Relaxed structures from a DFT study of cyclo[CCHCHCHCHCH] adsorbed on Co(0001)

They can include metastable forms and reference structures, such as a clean host or a free molecule. Learned potentials proposed many of the starting structures, and made any amorphous part.

A slab (C6Co64H5, net moment 102.7 μB), relaxed in rev-vdW-DF2 with the first 32 atoms held:
75
Lattice="9.913 0 0 -4.9565 8.5849 0 0 0 22.5" pbc="T T F"
Co 0 1.431 6
Co 2.478 1.431 6
Co 4.957 1.431 6
Co 7.435 1.431 6
Co -1.239 3.577 6
Co 1.239 3.577 6
Co 3.717 3.577 6
Co 6.196 3.577 6
Co -2.478 5.723 6
Co 0 5.723 6
Co 2.478 5.723 6
Co 4.957 5.723 6
Co -3.717 7.87 6
Co -1.239 7.87 6
Co 1.239 7.87 6
Co 3.717 7.87 6
Co 1.239 0.715 8.001
Co 3.717 0.715 8.001
Co 6.196 0.715 8.001
Co 8.674 0.715 8.001
Co 0 2.862 8.001
Co 2.478 2.862 8.001
Co 4.957 2.862 8.001
Co 7.435 2.862 8.001
Co -1.239 5.008 8.001
Co 1.239 5.008 8.001
Co 3.717 5.008 8.001
Co 6.196 5.008 8.001
Co -2.478 7.154 8.001
Co 0 7.154 8.001
Co 2.478 7.154 8.001
Co 4.957 7.154 8.001
Co -0.001 1.442 10.048
Co 2.48 1.43 10.029
Co 4.957 1.433 10.022
Co 7.443 1.435 10.028
Co 1.229 3.573 10.049
Co 3.72 3.583 10.034
Co 0 5.715 10.028
Co 2.48 5.72 10.043
Co 4.96 5.721 10.027
Co -3.72 7.864 10.034
Co -1.241 7.868 10.021
Co 1.244 7.867 10.026
Co 3.722 7.87 10.043
Co -1.227 3.571 10.051
Co 6.209 3.59 10.057
Co -2.483 5.705 10.058
Co 6.176 0.696 11.945
Co 0.008 7.184 11.944
Co 1.251 0.707 11.962
Co 3.715 0.717 11.967
Co 8.672 0.699 11.983
Co 7.41 2.815 12.006
Co 2.49 2.856 11.962
Co 4.929 2.85 11.96
Co 1.251 5.019 11.983
Co 3.725 5.008 11.982
Co -1.209 5.055 12.009
Co 4.961 7.147 11.982
Co -2.482 7.182 11.961
Co 2.481 7.153 11.976
Co 0.029 2.844 12.078
Co 6.16 5.025 12.099
C 7.187 4.432 13.593
C 7.159 3.021 13.975
C -1.533 5.185 13.975
C 8.405 2.324 14.102
C -0.261 3.04 14.127
C -0.293 4.48 14.101
H 6.235 2.553 14.328
H -1.611 6.219 14.324
H 8.401 1.278 14.434
H 0.601 5.022 14.434
H 0.621 2.543 14.54

A slab (C6Co64H5, net moment 102.8 μB), relaxed in rev-vdW-DF2 with the first 32 atoms held:
75
Lattice="9.913 0 0 -4.9565 8.5849 0 0 0 22.5" pbc="T T F"
Co 0 1.431 6
Co 2.478 1.431 6
Co 4.957 1.431 6
Co 7.435 1.431 6
Co -1.239 3.577 6
Co 1.239 3.577 6
Co 3.717 3.577 6
Co 6.196 3.577 6
Co -2.478 5.723 6
Co 0 5.723 6
Co 2.478 5.723 6
Co 4.957 5.723 6
Co -3.717 7.87 6
Co -1.239 7.87 6
Co 1.239 7.87 6
Co 3.717 7.87 6
Co 1.239 0.715 8.001
Co 3.717 0.715 8.001
Co 6.196 0.715 8.001
Co 8.674 0.715 8.001
Co 0 2.862 8.001
Co 2.478 2.862 8.001
Co 4.957 2.862 8.001
Co 7.435 2.862 8.001
Co -1.239 5.008 8.001
Co 1.239 5.008 8.001
Co 3.717 5.008 8.001
Co 6.196 5.008 8.001
Co -2.478 7.154 8.001
Co 0 7.154 8.001
Co 2.478 7.154 8.001
Co 4.957 7.154 8.001
Co 4.954 1.421 10.039
Co 7.438 1.425 10.043
Co -1.223 3.567 10.047
Co 1.234 3.561 10.049
Co 3.712 3.563 10.031
Co 6.203 3.575 10.028
Co -2.474 5.718 10.027
Co 0.006 5.723 10.043
Co 2.478 5.721 10.029
Co 4.962 5.719 10.023
Co -3.71 7.881 10.031
Co -1.232 7.877 10.04
Co 1.242 7.868 10.038
Co 3.719 7.871 10.029
Co 0.01 1.444 10.053
Co 2.487 1.425 10.069
Co 3.74 5.021 11.945
Co 4.953 7.122 11.943
Co 1.215 0.669 12.019
Co 6.2 0.708 11.985
Co 8.662 0.697 11.982
Co 2.501 2.9 12.012
Co 4.986 2.87 11.951
Co 7.427 2.861 11.966
Co -1.244 5.016 11.966
Co 1.246 5.028 11.98
Co 6.203 5.003 11.973
Co -2.473 7.124 11.952
Co 0.008 7.154 11.985
Co 2.481 7.151 11.97
Co 3.779 0.684 12.091
Co -0.023 2.878 12.079
C 2.754 1.275 13.584
C 1.573 0.512 13.981
C 2.777 2.681 13.98
C 0.33 1.206 14.107
C 0.285 2.646 14.126
C 1.529 3.369 14.11
H 3.701 3.154 14.328
H -3.296 8.06 14.321
H 9.352 0.656 14.436
H 1.526 4.415 14.44
H -0.599 3.136 14.54

A slab (C6Co64H5, net moment 102.7 μB), relaxed in rev-vdW-DF2 with the first 32 atoms held:
75
Lattice="9.913 0 0 -4.9565 8.5849 0 0 0 22.5" pbc="T T F"
Co 0 1.431 6
Co 2.478 1.431 6
Co 4.957 1.431 6
Co 7.435 1.431 6
Co -1.239 3.577 6
Co 1.239 3.577 6
Co 3.717 3.577 6
Co 6.196 3.577 6
Co -2.478 5.723 6
Co 0 5.723 6
Co 2.478 5.723 6
Co 4.957 5.723 6
Co -3.717 7.87 6
Co -1.239 7.87 6
Co 1.239 7.87 6
Co 3.717 7.87 6
Co 1.239 0.715 8.001
Co 3.717 0.715 8.001
Co 6.196 0.715 8.001
Co 8.674 0.715 8.001
Co 0 2.862 8.001
Co 2.478 2.862 8.001
Co 4.957 2.862 8.001
Co 7.435 2.862 8.001
Co -1.239 5.008 8.001
Co 1.239 5.008 8.001
Co 3.717 5.008 8.001
Co 6.196 5.008 8.001
Co -2.478 7.154 8.001
Co 0 7.154 8.001
Co 2.478 7.154 8.001
Co 4.957 7.154 8.001
Co 0.007 1.435 10.028
Co 2.477 1.442 10.049
Co 4.958 1.43 10.028
Co 7.436 1.433 10.022
Co 1.251 3.57 10.05
Co 3.707 3.572 10.048
Co 6.199 3.582 10.034
Co -2.475 5.721 10.028
Co 2.479 5.714 10.027
Co 4.958 5.72 10.043
Co -3.713 7.87 10.043
Co -1.242 7.864 10.034
Co 1.238 7.868 10.022
Co 3.722 7.867 10.026
Co -1.226 3.59 10.059
Co -0.004 5.706 10.057
Co 8.652 0.694 11.944
Co 2.485 7.181 11.944
Co 1.236 0.7 11.984
Co 3.729 0.708 11.962
Co 6.193 0.717 11.967
Co -0.026 2.813 12.008
Co 4.97 2.856 11.962
Co 7.408 2.851 11.961
Co 3.731 5.018 11.983
Co 6.205 5.008 11.982
Co 1.266 5.053 12.003
Co -2.474 7.147 11.982
Co -0.004 7.184 11.96
Co 4.959 7.153 11.976
Co 2.509 2.846 12.077
Co -1.27 5.029 12.101
C -0.236 4.433 13.593
C -0.288 3.023 13.975
C 0.972 5.164 13.973
C 0.945 2.304 14.1
C 2.206 2.998 14.127
C 2.199 4.436 14.101
H -1.221 2.571 14.326
H 0.914 6.199 14.327
H 0.923 1.258 14.432
H 3.102 4.964 14.432
H 3.079 2.486 14.539

A slab (C6Co64H5, net moment 102.7 μB), relaxed in rev-vdW-DF2 with the first 32 atoms held:
75
Lattice="9.913 0 0 -4.9565 8.5849 0 0 0 22.5" pbc="T T F"
Co 0 1.431 6
Co 2.478 1.431 6
Co 4.957 1.431 6
Co 7.435 1.431 6
Co -1.239 3.577 6
Co 1.239 3.577 6
Co 3.717 3.577 6
Co 6.196 3.577 6
Co -2.478 5.723 6
Co 0 5.723 6
Co 2.478 5.723 6
Co 4.957 5.723 6
Co -3.717 7.87 6
Co -1.239 7.87 6
Co 1.239 7.87 6
Co 3.717 7.87 6
Co 1.239 0.715 8.001
Co 3.717 0.715 8.001
Co 6.196 0.715 8.001
Co 8.674 0.715 8.001
Co 0 2.862 8.001
Co 2.478 2.862 8.001
Co 4.957 2.862 8.001
Co 7.435 2.862 8.001
Co -1.239 5.008 8.001
Co 1.239 5.008 8.001
Co 3.717 5.008 8.001
Co 6.196 5.008 8.001
Co -2.478 7.154 8.001
Co 0 7.154 8.001
Co 2.478 7.154 8.001
Co 4.957 7.154 8.001
Co 0.008 1.432 10.025
Co 4.948 1.383 10.008
Co 7.439 1.434 10.034
Co -1.232 3.581 10.037
Co 1.242 3.578 10.028
Co 3.715 3.592 10.01
Co 6.22 3.608 9.999
Co 0 5.736 10.027
Co 2.502 5.716 10.05
Co -3.713 7.868 10.036
Co 1.247 7.861 10.043
Co 3.72 7.867 10.035
Co 2.494 1.424 10.053
Co -2.492 5.727 10.057
Co 4.96 5.7 10.086
Co -1.239 7.88 10.06
Co 5.013 2.783 11.821
Co 1.227 0.707 11.976
Co 6.232 0.693 11.995
Co 8.693 0.714 11.966
Co 0.002 2.86 11.955
Co 2.45 2.878 11.966
Co 7.477 2.883 11.982
Co -1.224 5.035 11.968
Co 1.208 5.037 11.952
Co -2.478 7.174 11.985
Co -0.01 7.179 11.986
Co 2.489 7.157 11.975
Co 4.958 7.151 11.969
Co 3.689 4.99 12.109
Co 6.211 4.979 12.117
Co 3.659 0.762 12.172
C 4.087 2.232 13.493
C 5.538 2.251 13.705
C 3.375 3.47 13.846
H 6.044 1.305 13.994
C 6.256 3.495 13.964
C 4.082 4.689 14.146
C 5.528 4.719 14.138
H 2.338 3.408 14.211
H 7.276 3.439 14.364
H 6.025 5.559 14.629
H 3.557 5.48 14.688

A slab (C6Co64H5, net moment 102.8 μB), relaxed in rev-vdW-DF2 with the first 32 atoms held:
75
Lattice="9.913 0 0 -4.9565 8.5849 0 0 0 22.5" pbc="T T F"
Co 0 1.431 6
Co 2.478 1.431 6
Co 4.957 1.431 6
Co 7.435 1.431 6
Co -1.239 3.577 6
Co 1.239 3.577 6
Co 3.717 3.577 6
Co 6.196 3.577 6
Co -2.478 5.723 6
Co 0 5.723 6
Co 2.478 5.723 6
Co 4.957 5.723 6
Co -3.717 7.87 6
Co -1.239 7.87 6
Co 1.239 7.87 6
Co 3.717 7.87 6
Co 1.239 0.715 8.001
Co 3.717 0.715 8.001
Co 6.196 0.715 8.001
Co 8.674 0.715 8.001
Co 0 2.862 8.001
Co 2.478 2.862 8.001
Co 4.957 2.862 8.001
Co 7.435 2.862 8.001
Co -1.239 5.008 8.001
Co 1.239 5.008 8.001
Co 3.717 5.008 8.001
Co 6.196 5.008 8.001
Co -2.478 7.154 8.001
Co 0 7.154 8.001
Co 2.478 7.154 8.001
Co 4.957 7.154 8.001
Co -0.003 1.423 10.041
Co 2.481 1.427 10.042
Co 4.968 1.444 10.047
Co -1.245 3.567 10.031
Co 1.246 3.577 10.027
Co 3.734 3.569 10.047
Co -2.479 5.723 10.029
Co 0.008 5.723 10.023
Co 2.484 5.72 10.028
Co 4.963 5.725 10.043
Co -3.714 7.869 10.038
Co -1.237 7.872 10.029
Co 1.249 7.883 10.031
Co 3.725 7.878 10.039
Co 7.445 1.428 10.068
Co 6.188 3.563 10.054
Co -1.211 5.031 11.942
Co 0.002 7.133 11.946
Co 1.243 0.711 11.985
Co 3.703 0.703 11.979
Co 6.176 0.682 12.01
Co 0.03 2.874 11.952
Co 2.469 2.864 11.966
Co 7.465 2.911 12.02
Co 1.248 5.007 11.973
Co 3.715 5.017 11.966
Co 6.207 5.029 11.983
Co 2.486 7.127 11.951
Co -2.473 7.155 11.97
Co 4.966 7.156 11.985
Co 8.731 0.68 12.092
Co 4.929 2.873 12.079
C 7.709 1.284 13.583
C 6.494 0.575 13.98
C 7.795 2.688 13.979
C 5.283 1.326 14.113
C 5.303 2.764 14.125
C 6.581 3.432 14.102
H -1.171 3.123 14.314
H 1.58 8.126 14.335
H 4.371 0.817 14.446
H 6.623 4.479 14.428
H 4.444 3.297 14.539
